Relaxed point defects in GeCdIn3N5 (P2221)

Each is one defect in a periodic cell, named by the atoms that it adds and removes. Nearby atoms may have rearranged, and its site needn't be the most stable one. Unless it was free, the lattice is the bulk crystal's, which may come from another functional.

One N vacancy (Cd16Ge16In48N79, charge +3), relaxed in r2SCAN:
159
Lattice="0 0 -10.0191 9.8333 0 -5.0096 0 -23.648 0" pbc="T T T"
In 9.831 -18.096 -13.774
In 7.373 -15.599 -13.774
Ge 9.661 -22.295 -13.479
N 6.186 -21.522 -12.836
N 8.434 -19.344 -12.632
N 6.112 -16.853 -12.511
N 8.593 -14.339 -12.53
N 6.143 -11.824 -12.525
N 8.594 -9.312 -12.519
N 6.111 -6.803 -12.536
N 8.95 -0.027 -12.542
N 8.426 -4.303 -12.416
N 6.172 -2.129 -12.205
Cd 4.926 -20.441 -11.251
In 2.459 -18.04 -11.263
In 7.368 -18.043 -11.259
In 4.917 -15.551 -11.269
In 2.461 -13.069 -11.271
In 7.377 -13.07 -11.272
In 4.919 -10.57 -11.273
In 7.375 -8.053 -11.275
In 9.83 -5.552 -11.295
In 4.923 -5.546 -11.273
Ge 2.462 -3.281 -11.264
Ge 7.371 -3.247 -11.283
Ge 4.915 -1.083 -11.289
Cd 7.329 -22.583 -11.237
Cd 9.811 -20.355 -11.179
N 3.601 -2.08 -10.353
N 8.57 -2.113 -10.347
N 1.393 -4.312 -10.142
N 6.321 -4.302 -10.141
N 8.643 -16.851 -10.023
N 3.725 -16.846 -10.023
N 1.246 -14.335 -10.009
N 6.161 -14.336 -10.012
N 3.697 -11.825 -10.019
N 8.611 -11.824 -10.019
N 1.245 -9.314 -10.032
N 6.161 -9.312 -10.027
N 3.725 -6.805 -10.017
N 8.642 -6.798 -10.016
N 5.772 0.001 -10.023
N 1.394 -19.339 -9.898
N 6.321 -19.348 -9.898
N 3.601 -21.571 -9.685
N 8.571 -21.536 -9.693
Cd 9.813 -3.291 -8.86
Ge 4.916 -22.569 -8.751
Ge 2.461 -20.369 -8.774
Ge 7.37 -20.405 -8.756
In 4.923 -18.103 -8.765
In 2.46 -15.598 -8.762
In 7.376 -15.596 -8.765
In 0.001 -13.079 -8.766
In 4.919 -13.08 -8.765
In 2.461 -10.579 -8.769
In 7.377 -10.578 -8.768
In -0.001 -8.104 -8.775
In 4.918 -8.1 -8.771
In 2.459 -5.613 -8.779
In 7.368 -5.609 -8.78
Cd 0.007 -3.228 -8.762
Cd 4.926 -3.212 -8.787
Cd 7.325 -1.069 -8.806
In 9.832 -18.098 -8.745
Cd 2.571 -1.128 -8.682
N 1.298 -21.508 -7.781
N 6.17 -21.522 -7.834
N 3.515 -19.34 -7.635
N 8.425 -19.346 -7.627
N 4.049 -23.636 -7.484
N 8.947 -23.624 -7.498
N 1.195 -16.85 -7.498
N 6.112 -16.845 -7.503
N 3.677 -14.337 -7.518
N 8.594 -14.335 -7.521
N 1.226 -11.823 -7.516
N 6.143 -11.824 -7.515
N 3.678 -9.312 -7.509
N 8.593 -9.31 -7.51
N 1.197 -6.807 -7.536
N 6.111 -6.797 -7.529
N 3.513 -4.303 -7.429
N 8.435 -4.303 -7.411
N 1.262 -2.106 -7.217
N 6.187 -2.126 -7.204
Ge 9.654 -1.359 -6.566
Cd 7.347 -22.599 -6.256
Cd 4.915 -20.445 -6.263
In 2.466 -18.045 -6.261
In 7.376 -18.043 -6.264
In 0.001 -15.551 -6.258
In 4.919 -15.55 -6.259
In 2.46 -13.068 -6.262
In 7.376 -13.07 -6.261
In 0.001 -10.571 -6.264
In 4.918 -10.57 -6.263
In 2.458 -8.053 -6.266
In 7.373 -8.05 -6.265
In 9.829 -5.553 -6.268
In 4.903 -5.543 -6.277
Ge 2.477 -3.252 -6.279
Ge 7.331 -3.293 -6.282
Ge 4.933 -1.096 -6.253
Cd 2.497 -22.606 -6.217
Ge 0.015 -1.092 -6.245
N 3.669 -2.141 -5.345
N 8.571 -2.149 -5.334
N 1.421 -4.32 -5.158
N 6.311 -4.325 -5.124
N 3.724 -16.849 -5.016
N 8.639 -16.847 -5.019
N 1.245 -14.337 -5.003
N 6.16 -14.336 -5
N 3.695 -11.824 -5.01
N 8.611 -11.824 -5.01
N 1.243 -9.312 -5.019
N 6.16 -9.311 -5.019
N 3.723 -6.8 -5.005
N 8.638 -6.801 -5.003
N 0.89 -0.002 -5.01
N 5.814 -0.003 -5.01
N 1.424 -19.33 -4.863
N 6.313 -19.326 -4.897
N 3.671 -21.509 -4.676
N 8.572 -21.505 -4.685
Ge 0.014 -22.56 -3.775
Ge 4.934 -22.557 -3.768
In 2.459 -15.597 -3.755
In 0.002 -13.079 -3.759
In 4.918 -13.079 -3.756
In 2.46 -10.579 -3.759
In 7.376 -10.578 -3.759
In 0 -8.099 -3.762
In 4.919 -8.099 -3.761
In 2.466 -5.604 -3.761
In 7.374 -5.608 -3.757
Cd 4.914 -3.205 -3.758
Cd 7.346 -1.055 -3.765
Cd 2.497 -1.045 -3.804
Ge 2.475 -20.401 -3.742
Ge 7.332 -20.358 -3.739
In 4.904 -18.107 -3.745
N 1.259 -21.543 -2.803
N 3.513 -19.349 -2.594
N 1.197 -16.843 -2.486
N 3.677 -14.338 -2.511
N 1.226 -11.825 -2.507
N 3.678 -9.313 -2.502
N 1.196 -6.798 -2.524
N 4.049 -0.016 -2.537
N 3.516 -4.308 -2.386
N 1.302 -2.135 -2.231
Cd 2.575 -22.518 -1.341
Cd 0.003 -20.423 -1.259
In 0.001 -10.571 -1.256
In 2.46 -8.053 -1.26
In 0.001 -15.545 -1.247

One N vacancy (Cd16Ge16In48N79, charge +1), loosely relaxed in r2SCAN:
159
Lattice="0 0 -10.0191 9.8333 0 -5.0096 0 -23.648 0" pbc="T T T"
In 9.819 -13.089 -13.784
In 7.36 -10.569 -13.764
In 7.378 -5.578 -13.777
N 6.176 -21.516 -12.846
N 8.429 -19.334 -12.645
N 6.113 -16.845 -12.519
N 8.591 -14.334 -12.534
N 6.118 -11.831 -12.495
N 8.59 -9.321 -12.516
N 6.108 -6.807 -12.531
N 8.951 -0.002 -12.525
N 8.429 -4.317 -12.408
N 6.178 -2.133 -12.207
Cd 7.376 -22.612 -11.273
Cd 4.918 -20.485 -11.275
In 7.378 -18.078 -11.274
In 4.922 -15.582 -11.272
In 2.471 -13.073 -11.265
In 7.391 -13.078 -11.267
In 4.904 -10.568 -11.26
In 7.371 -8.031 -11.276
In 4.917 -5.499 -11.273
In 9.831 -5.509 -11.271
Ge 7.377 -3.236 -11.273
Ge 4.918 -1.085 -11.273
N 3.659 -2.133 -10.339
N 8.575 -2.132 -10.34
N 1.405 -4.313 -10.138
N 6.322 -4.313 -10.137
N 3.727 -16.851 -10.03
N 8.632 -16.834 -10.028
N 1.261 -14.319 -10.011
N 6.144 -14.315 -10.016
N 8.637 -11.823 -10.027
N 1.258 -9.329 -10.029
N 6.141 -9.333 -10.026
N 3.723 -6.799 -10.011
N 8.633 -6.812 -10.011
N 0.885 -0.001 -10.021
N 5.803 -0.002 -10.021
N 1.409 -19.336 -9.903
N 6.325 -19.335 -9.903
N 3.661 -21.516 -9.701
N 8.578 -21.517 -9.702
Ge 0.001 -22.567 -8.768
Ge 4.919 -22.567 -8.769
Ge 2.459 -20.417 -8.767
Ge 7.377 -20.416 -8.769
In 4.919 -18.15 -8.766
In 0.002 -18.146 -8.77
In 9.832 -18.138 -8.77
In 2.46 -15.638 -8.77
In 7.372 -15.614 -8.761
In 4.907 -13.081 -8.774
In 2.47 -10.573 -8.779
In 7.391 -10.573 -8.778
In 0.002 -8.083 -8.761
In 4.92 -8.065 -8.768
In 2.458 -5.567 -8.766
In 7.375 -5.572 -8.767
Cd -0.001 -3.164 -8.767
Cd 4.917 -3.164 -8.766
Cd 2.46 -1.036 -8.769
Cd 7.376 -1.038 -8.768
N 1.259 -21.517 -7.834
N 6.176 -21.516 -7.835
N 3.509 -19.334 -7.631
N 8.429 -19.332 -7.636
N 1.192 -16.843 -7.507
N 6.109 -16.842 -7.509
N 3.671 -14.321 -7.542
N 8.592 -14.325 -7.524
N 1.246 -11.829 -7.546
N 6.125 -11.818 -7.54
N 3.681 -9.328 -7.527
N 8.589 -9.315 -7.509
N 1.195 -6.806 -7.525
N 6.112 -6.804 -7.52
N 4.035 -0.002 -7.516
N 8.951 -0.002 -7.515
N 3.514 -4.316 -7.394
N 8.429 -4.314 -7.399
N 1.261 -2.132 -7.197
N 6.177 -2.133 -7.195
Cd 2.46 -22.613 -6.264
Cd 7.376 -22.613 -6.264
Cd 0.002 -20.484 -6.263
Cd 4.921 -20.483 -6.263
In 2.46 -18.073 -6.261
In 7.381 -18.071 -6.265
In 0.001 -15.569 -6.261
In 4.92 -15.565 -6.269
In 2.461 -13.077 -6.259
In 7.363 -13.079 -6.272
In 0.017 -10.558 -6.276
In 4.919 -10.56 -6.258
In 9.818 -10.562 -6.257
In 2.457 -8.03 -6.27
In 7.375 -8.026 -6.259
In 4.917 -5.507 -6.258
Ge 2.458 -3.235 -6.262
Ge 7.376 -3.236 -6.262
Ge 0.002 -1.084 -6.263
Ge 4.917 -1.085 -6.263
N 3.657 -2.132 -5.328
N 8.575 -2.132 -5.33
N 1.403 -4.317 -5.128
N 6.325 -4.318 -5.127
N 3.724 -16.83 -5.02
N 8.651 -16.836 -5.022
N 1.249 -14.331 -5.006
N 6.156 -14.332 -5.003
N 3.694 -11.823 -5.01
N 8.586 -11.823 -5.006
N 1.249 -9.317 -5.021
N 6.156 -9.316 -5.013
N 3.723 -6.818 -5.002
N 8.649 -6.811 -5
N 0.886 -0.002 -5.012
N 5.801 -0.002 -5.011
N 1.406 -19.33 -4.892
N 6.329 -19.33 -4.895
N 3.66 -21.516 -4.694
N 8.578 -21.517 -4.693
Ge 0.002 -22.568 -3.759
Ge 4.918 -22.567 -3.76
Ge 2.459 -20.415 -3.761
Ge 7.377 -20.416 -3.76
In 4.918 -18.142 -3.765
In 2.456 -15.617 -3.753
In 7.377 -15.624 -3.762
In 0.015 -13.089 -3.752
In 4.916 -13.089 -3.763
In 2.458 -10.572 -3.761
In 0 -8.081 -3.761
In 4.918 -8.083 -3.75
In 2.459 -5.574 -3.761
Cd 0.001 -3.163 -3.759
Cd 4.919 -3.164 -3.759
Cd 2.46 -1.035 -3.758
Cd 7.376 -1.036 -3.758
N 1.26 -21.516 -2.827
N 3.513 -19.333 -2.629
N 1.197 -16.842 -2.496
N 3.68 -14.322 -2.495
N 1.24 -11.821 -2.48
N 3.669 -9.329 -2.477
N 1.19 -6.803 -2.519
N 4.035 0 -2.505
N 3.512 -4.314 -2.392
N 1.261 -2.131 -2.188
Cd 2.459 -22.611 -1.253
Cd 0 -20.485 -1.257
In 2.46 -18.082 -1.256
In 0.006 -15.562 -1.261
In 2.454 -8.01 -1.254
In 0 -5.503 -1.253
Ge 2.459 -3.234 -1.255
Ge 0.001 -1.084 -1.254

One N vacancy (Cd16Ge16In48N79, charge +2, atomic moments summing to 0.6 μB), loosely relaxed in r2SCAN:
159
Lattice="0 0 -10.0191 9.8333 0 -5.0096 0 -23.648 0" pbc="T T T"
Ge 7.356 -20.393 -13.763
In 9.831 -18.116 -13.771
In 7.376 -15.61 -13.776
Ge 9.769 -22.43 -13.62
N 6.186 -21.532 -12.839
N 8.431 -19.35 -12.636
N 6.111 -16.854 -12.513
N 8.593 -14.341 -12.53
N 6.142 -11.825 -12.525
N 8.593 -9.309 -12.52
N 6.111 -6.797 -12.537
N 8.954 -0.019 -12.537
N 8.422 -4.301 -12.411
N 6.167 -2.123 -12.204
Cd 7.351 -22.595 -11.252
Cd 4.909 -20.476 -11.258
In 2.461 -18.051 -11.265
In 7.367 -18.059 -11.264
In 4.918 -15.557 -11.27
In 2.459 -13.073 -11.271
In 7.378 -13.072 -11.272
In 4.918 -10.566 -11.272
In 7.377 -8.041 -11.275
In 4.923 -5.53 -11.271
In 9.83 -5.531 -11.286
Ge 2.462 -3.267 -11.266
Ge 7.367 -3.237 -11.279
Ge 4.911 -1.077 -11.283
Cd 9.814 -20.4 -11.211
N 3.604 -2.081 -10.343
N 8.571 -2.114 -10.349
N 1.399 -4.31 -10.139
N 6.317 -4.293 -10.135
N 8.641 -16.856 -10.026
N 3.727 -16.848 -10.024
N 1.246 -14.34 -10.009
N 6.162 -14.338 -10.012
N 3.696 -11.825 -10.02
N 8.612 -11.824 -10.02
N 1.246 -9.311 -10.031
N 6.162 -9.31 -10.028
N 3.726 -6.801 -10.016
N 8.639 -6.792 -10.013
N 5.784 0 -10.023
N 6.318 -19.357 -9.903
N 1.401 -19.34 -9.899
N 3.606 -21.569 -9.695
N 8.572 -21.536 -9.693
Ge 4.914 -22.576 -8.758
Ge 2.463 -20.384 -8.772
Ge 7.368 -20.416 -8.76
In 4.924 -18.119 -8.767
In 9.832 -18.117 -8.753
In 2.46 -15.609 -8.76
In 7.377 -15.606 -8.765
In 0.002 -13.084 -8.766
In 4.919 -13.083 -8.765
In 2.46 -10.576 -8.769
In 7.378 -10.576 -8.768
In 0 -8.092 -8.774
In 4.917 -8.092 -8.77
In 2.46 -5.601 -8.775
In 7.367 -5.591 -8.773
Cd 0 -3.215 -8.764
Cd 4.908 -3.176 -8.782
Cd 9.817 -3.245 -8.827
Cd 7.348 -1.061 -8.793
Cd 2.467 -1.03 -8.756
N 1.28 -21.491 -7.785
N 6.167 -21.528 -7.834
N 3.518 -19.344 -7.635
N 8.422 -19.348 -7.631
N 8.951 -23.636 -7.508
N 1.196 -16.857 -7.496
N 6.113 -16.85 -7.504
N 3.677 -14.339 -7.517
N 8.593 -14.338 -7.52
N 1.225 -11.823 -7.515
N 6.143 -11.824 -7.515
N 3.676 -9.31 -7.508
N 8.593 -9.308 -7.51
N 1.193 -6.8 -7.531
N 6.109 -6.795 -7.527
N 4.03 -0.001 -7.506
N 3.513 -4.301 -7.423
N 8.433 -4.298 -7.406
N 1.264 -2.101 -7.226
N 6.186 -2.118 -7.202
Ge 9.765 -1.221 -6.421
Cd 7.355 -22.607 -6.256
Cd 4.918 -20.46 -6.259
In 2.464 -18.063 -6.256
In 7.375 -18.057 -6.261
In 0 -15.56 -6.26
In 4.918 -15.56 -6.259
In 2.458 -13.071 -6.262
In 7.376 -13.073 -6.261
In 0.001 -10.566 -6.264
In 4.918 -10.568 -6.263
In 2.458 -8.042 -6.265
In 7.374 -8.041 -6.266
In 4.911 -5.522 -6.273
In 9.831 -5.533 -6.268
Ge 7.356 -3.257 -6.277
Ge 2.47 -3.237 -6.288
Ge 0.014 -1.09 -6.252
Ge 4.921 -1.089 -6.262
Cd 2.489 -22.603 -6.228
N 3.664 -2.137 -5.346
N 8.583 -2.127 -5.33
N 1.415 -4.303 -5.155
N 6.322 -4.307 -5.129
N 3.727 -16.857 -5.015
N 8.642 -16.853 -5.019
N 1.244 -14.339 -5.002
N 6.161 -14.339 -5.002
N 3.694 -11.824 -5.01
N 8.612 -11.825 -5.01
N 1.243 -9.309 -5.018
N 6.16 -9.31 -5.018
N 3.725 -6.793 -5.005
N 8.64 -6.797 -5.003
N 0.892 -0.002 -5.012
N 5.8 -0.003 -5.01
N 1.418 -19.346 -4.865
N 6.324 -19.342 -4.892
N 3.666 -21.513 -4.676
N 8.585 -21.524 -4.689
Ge 0.012 -22.564 -3.771
Ge 4.921 -22.564 -3.76
In 2.46 -15.607 -3.757
In 0.001 -13.082 -3.757
In 4.918 -13.083 -3.757
In 2.458 -10.576 -3.759
In 7.377 -10.577 -3.759
In -0.001 -8.087 -3.761
In 4.918 -8.089 -3.761
In 2.464 -5.586 -3.765
In 7.374 -5.593 -3.761
Cd 4.916 -3.19 -3.763
Cd 7.352 -1.05 -3.763
Cd 2.488 -1.048 -3.794
Ge 2.47 -20.416 -3.734
In 4.913 -18.127 -3.748
N 1.262 -21.551 -2.796
N 3.513 -19.35 -2.601
N 1.196 -16.848 -2.49
N 3.676 -14.339 -2.511
N 1.225 -11.825 -2.505
N 3.677 -9.311 -2.502
N 1.197 -6.792 -2.524
N 4.028 -0.002 -2.515
N 3.519 -4.304 -2.386
N 1.283 -2.154 -2.23
Cd 2.468 -22.619 -1.265
Cd 0.001 -20.436 -1.258
In 0.001 -10.566 -1.255
In 2.459 -8.041 -1.26
In 0.001 -15.556 -1.249

One Cd vacancy (Cd15Ge16In48N80, charge -2), relaxed in r2SCAN:
159
Lattice="0 0 -10.0191 9.8333 0 -5.0096 0 -23.648 0" pbc="T T T"
In 9.832 -13.088 -13.778
In 7.402 -5.534 -13.768
Cd 7.411 -1.055 -13.778
N 6.165 -21.501 -12.843
N 8.428 -19.336 -12.643
N 8.939 -23.643 -12.498
N 6.105 -16.858 -12.52
N 8.59 -14.342 -12.532
N 6.142 -11.822 -12.525
N 8.589 -9.304 -12.516
N 6.113 -6.773 -12.529
N 8.462 -4.264 -12.429
N 6.198 -2.131 -12.23
Cd 7.375 -22.614 -11.272
Cd 4.903 -20.526 -11.259
In 7.376 -18.092 -11.272
In 4.917 -15.58 -11.275
In 7.376 -13.078 -11.273
In 4.918 -10.55 -11.273
In 9.832 -10.551 -11.273
In 7.375 -7.998 -11.273
In 4.91 -5.458 -11.261
Ge 2.466 -3.173 -11.271
Ge 7.376 -3.227 -11.274
Ge 4.92 -1.097 -11.291
Ge 9.832 -1.096 -11.255
Cd 2.473 -22.798 -11.134
N 3.644 -2.072 -10.392
N 8.553 -2.131 -10.317
N 1.416 -4.291 -10.151
N 6.289 -4.264 -10.119
N 5.812 -23.644 -10.047
N 3.724 -16.857 -10.033
N 8.647 -16.858 -10.024
N 1.244 -14.34 -10.012
N 6.161 -14.341 -10.013
N 3.696 -11.824 -10.021
N 8.609 -11.822 -10.02
N 1.245 -9.309 -10.029
N 6.161 -9.303 -10.03
N 3.72 -6.788 -10.008
N 8.637 -6.773 -10.018
N 0.824 -0.036 -10.035
N 1.414 -19.343 -9.9
N 6.324 -19.336 -9.902
N 3.671 -21.527 -9.69
N 8.587 -21.501 -9.702
Ge 0.02 -22.628 -8.778
Ge 4.898 -22.628 -8.757
Ge 9.832 -22.573 -8.759
Ge 2.459 -20.446 -8.767
Ge 7.375 -20.428 -8.766
In 0.005 -18.166 -8.769
In 4.914 -18.166 -8.765
In 2.459 -15.638 -8.768
In 7.377 -15.636 -8.767
In 4.919 -13.087 -8.767
In 2.459 -10.564 -8.768
In 7.374 -10.559 -8.768
In 0.004 -8.063 -8.767
In 4.912 -8.061 -8.77
In 9.825 -8.05 -8.773
In 2.458 -5.53 -8.768
In 7.348 -5.534 -8.779
Cd 0.158 -2.982 -8.777
Cd 4.759 -2.982 -8.759
Cd 7.341 -1.054 -8.768
N 1.247 -21.527 -7.845
N 6.174 -21.522 -7.848
N 8.438 -19.352 -7.623
N 3.505 -19.343 -7.635
N 1.194 -16.856 -7.502
N 6.111 -16.857 -7.505
N 3.674 -14.34 -7.523
N 8.592 -14.34 -7.522
N 1.222 -11.823 -7.516
N 6.14 -11.82 -7.513
N 3.672 -9.308 -7.508
N 8.586 -9.3 -7.51
N 1.196 -6.789 -7.529
N 6.102 -6.79 -7.527
N 4.094 -0.036 -7.501
N 8.91 -0.008 -7.543
N 3.501 -4.289 -7.385
N 8.428 -4.324 -7.4
N 6.174 -2.154 -7.186
N 1.273 -2.072 -7.145
Cd 2.445 -22.798 -6.401
Cd 7.376 -22.606 -6.263
Cd 0.016 -20.526 -6.275
Cd 4.895 -20.547 -6.274
In 2.455 -18.106 -6.254
In 7.376 -18.103 -6.263
In 0.002 -15.579 -6.26
In 4.917 -15.582 -6.263
In 2.459 -13.076 -6.263
In 7.375 -13.077 -6.263
In 4.917 -10.547 -6.259
In 2.457 -8.004 -6.264
In 7.375 -7.994 -6.264
In 0.008 -5.458 -6.277
In 4.904 -5.473 -6.271
Ge 2.451 -3.172 -6.266
Ge 7.375 -3.244 -6.264
Ge 4.938 -1.072 -6.251
Ge 9.813 -1.073 -6.275
N 8.577 -2.155 -5.341
N 3.68 -2.123 -5.302
N 1.416 -4.308 -5.126
N 6.322 -4.324 -5.128
N 0.873 -23.636 -5.006
N 3.724 -16.856 -5.019
N 8.642 -16.857 -5.02
N 1.245 -14.338 -5.002
N 6.16 -14.34 -5.003
N 3.693 -11.82 -5.01
N 8.611 -11.821 -5.013
N 1.238 -9.302 -5.019
N 6.164 -9.3 -5.018
N 3.726 -6.797 -5.005
N 8.649 -6.79 -5
N 5.841 -0.009 -4.983
N 1.411 -19.363 -4.881
N 6.314 -19.351 -4.902
N 3.638 -21.568 -4.724
N 8.578 -21.522 -4.677
Ge 4.92 -22.573 -3.766
Ge 2.459 -20.482 -3.758
Ge 7.377 -20.428 -3.759
In 0.007 -18.176 -3.755
In 4.912 -18.176 -3.76
In 2.46 -15.634 -3.758
In 7.374 -15.636 -3.759
In 0 -13.086 -3.759
In 4.917 -13.085 -3.758
In 2.458 -10.555 -3.759
In 7.376 -10.559 -3.759
In 4.925 -8.051 -3.755
In 2.458 -5.555 -3.759
Cd 0.001 -3.163 -3.767
Cd 4.917 -3.164 -3.751
Cd 2.459 -1.006 -3.758
N 1.281 -21.569 -2.792
N 3.508 -19.363 -2.635
N 4.045 -23.635 -2.51
N 1.196 -16.857 -2.497
N 3.674 -14.338 -2.514
N 1.224 -11.821 -2.507
N 3.678 -9.303 -2.5
N 1.191 -6.797 -2.512
N 3.501 -4.309 -2.391
N 1.238 -2.123 -2.215
In 2.464 -18.106 -1.262
In 0.002 -15.582 -1.254
In 2.458 -13.076 -1.254
In -0.001 -10.547 -1.258
In 2.46 -8.005 -1.254
Cd 0.024 -20.548 -1.241
In 0.012 -5.473 -1.248

One Cd vacancy (Cd15Ge16In48N80, charge -1, atomic moments summing to 0.7 μB), relaxed in r2SCAN:
159
Lattice="0 0 -10.0191 9.8333 0 -5.0096 0 -23.648 0" pbc="T T T"
Ge 7.381 -20.429 -13.778
In 7.399 -5.542 -13.768
Cd 7.403 -1.045 -13.782
N 6.169 -21.512 -12.846
N 8.43 -19.342 -12.643
N 6.108 -16.859 -12.519
N 8.591 -14.341 -12.533
N 6.141 -11.822 -12.525
N 8.589 -9.305 -12.516
N 6.115 -6.774 -12.53
N 8.942 0 -12.505
N 8.46 -4.261 -12.426
N 6.191 -2.124 -12.227
Cd 7.375 -22.607 -11.272
Cd 4.906 -20.511 -11.265
In 7.376 -18.089 -11.272
In 4.918 -15.577 -11.274
In 7.376 -13.077 -11.273
In 4.917 -10.555 -11.273
In 7.375 -8.008 -11.273
In 4.912 -5.475 -11.262
Ge 7.376 -3.223 -11.274
Ge 4.921 -1.082 -11.296
Ge 9.83 -1.079 -11.251
Cd 2.468 -22.749 -11.165
N 3.661 -2.099 -10.394
N 8.562 -2.124 -10.321
N 1.41 -4.294 -10.145
N 6.292 -4.263 -10.122
N 0.828 -0.02 -10.052
N 3.724 -16.857 -10.033
N 8.645 -16.859 -10.027
N 1.244 -14.34 -10.013
N 6.161 -14.341 -10.013
N 3.695 -11.823 -10.02
N 8.61 -11.822 -10.02
N 1.245 -9.306 -10.029
N 6.161 -9.305 -10.03
N 3.721 -6.789 -10.009
N 8.635 -6.774 -10.016
N 5.809 -0.002 -10.041
N 1.413 -19.343 -9.902
N 6.321 -19.343 -9.902
N 3.666 -21.527 -9.695
N 8.582 -21.512 -9.699
Ge 0.021 -22.614 -8.767
Ge 4.897 -22.615 -8.769
Ge 2.459 -20.437 -8.768
Ge 7.37 -20.43 -8.766
In 0.004 -18.156 -8.769
In 4.914 -18.156 -8.766
In 2.46 -15.632 -8.768
In 7.376 -15.632 -8.768
In 0 -13.087 -8.769
In 4.919 -13.087 -8.767
In 2.459 -10.565 -8.768
In 7.374 -10.563 -8.768
In 0.004 -8.07 -8.766
In 4.913 -8.069 -8.77
In 9.825 -8.057 -8.772
In 2.459 -5.545 -8.768
In 7.35 -5.543 -8.777
Cd 0.131 -3.014 -8.775
Cd 4.788 -3.016 -8.761
Cd 7.349 -1.046 -8.764
N 1.252 -21.526 -7.841
N 6.168 -21.534 -7.844
N 8.43 -19.355 -7.626
N 3.506 -19.344 -7.634
N 1.195 -16.856 -7.502
N 6.111 -16.857 -7.506
N 3.675 -14.34 -7.523
N 8.592 -14.34 -7.523
N 1.223 -11.822 -7.516
N 6.14 -11.82 -7.513
N 3.672 -9.306 -7.506
N 8.587 -9.3 -7.51
N 1.195 -6.79 -7.527
N 6.104 -6.792 -7.529
N 4.088 -0.021 -7.483
N 8.925 -0.007 -7.531
N 3.509 -4.294 -7.392
N 8.429 -4.32 -7.4
N 6.178 -2.148 -7.192
N 1.261 -2.093 -7.146
Cd 2.449 -22.747 -6.37
Cd 7.376 -22.602 -6.263
Cd 0.012 -20.511 -6.27
Cd 4.9 -20.521 -6.271
In 2.456 -18.097 -6.254
In 7.376 -18.093 -6.263
In 0.001 -15.576 -6.261
In 4.917 -15.578 -6.263
In 2.46 -13.076 -6.263
In 7.375 -13.078 -6.264
In 0.001 -10.554 -6.263
In 4.917 -10.551 -6.259
In 2.457 -8.012 -6.262
In 7.375 -8.004 -6.263
In 0.004 -5.475 -6.275
In 4.91 -5.487 -6.27
Ge 2.465 -3.193 -6.266
Ge 7.375 -3.248 -6.264
Ge 9.815 -1.093 -6.28
Ge 4.935 -1.093 -6.246
N 3.675 -2.129 -5.303
N 8.572 -2.149 -5.335
N 1.413 -4.304 -5.134
N 6.321 -4.32 -5.127
N 0.881 -23.636 -5.003
N 3.726 -16.858 -5.019
N 8.642 -16.856 -5.02
N 1.245 -14.339 -5.003
N 6.16 -14.34 -5.003
N 3.693 -11.82 -5.009
N 8.611 -11.821 -5.013
N 1.238 -9.301 -5.017
N 6.163 -9.3 -5.017
N 3.725 -6.791 -5.003
N 8.646 -6.791 -4.997
N 5.826 -0.007 -4.995
N 1.408 -19.361 -4.883
N 6.321 -19.355 -4.9
N 3.639 -21.559 -4.722
N 8.583 -21.532 -4.682
Ge 0.003 -22.566 -3.75
Ge 4.915 -22.567 -3.765
Ge 2.459 -20.465 -3.758
In 0.002 -18.167 -3.756
In 4.917 -18.166 -3.76
In 2.46 -15.631 -3.758
In 7.375 -15.631 -3.759
In 0.001 -13.085 -3.758
In 4.917 -13.086 -3.758
In 2.459 -10.558 -3.758
In 7.376 -10.563 -3.76
In 4.924 -8.057 -3.755
In 2.457 -5.559 -3.76
Cd -0.001 -3.175 -3.768
Cd 2.459 -1.013 -3.758
Cd 4.918 -3.175 -3.749
N 1.279 -21.56 -2.794
N 3.51 -19.361 -2.633
N 4.037 -23.636 -2.513
N 1.193 -16.858 -2.498
N 3.674 -14.339 -2.513
N 1.225 -11.82 -2.507
N 3.679 -9.301 -2.5
N 1.191 -6.792 -2.514
N 3.503 -4.306 -2.386
N 1.243 -2.129 -2.213
In 2.463 -18.097 -1.262
In 0.002 -15.577 -1.254
In 2.459 -13.075 -1.254
In 0 -10.551 -1.257
In 2.46 -8.012 -1.255
Ge 2.454 -3.194 -1.252
Cd 0.018 -20.521 -1.245
In 0.007 -5.486 -1.246
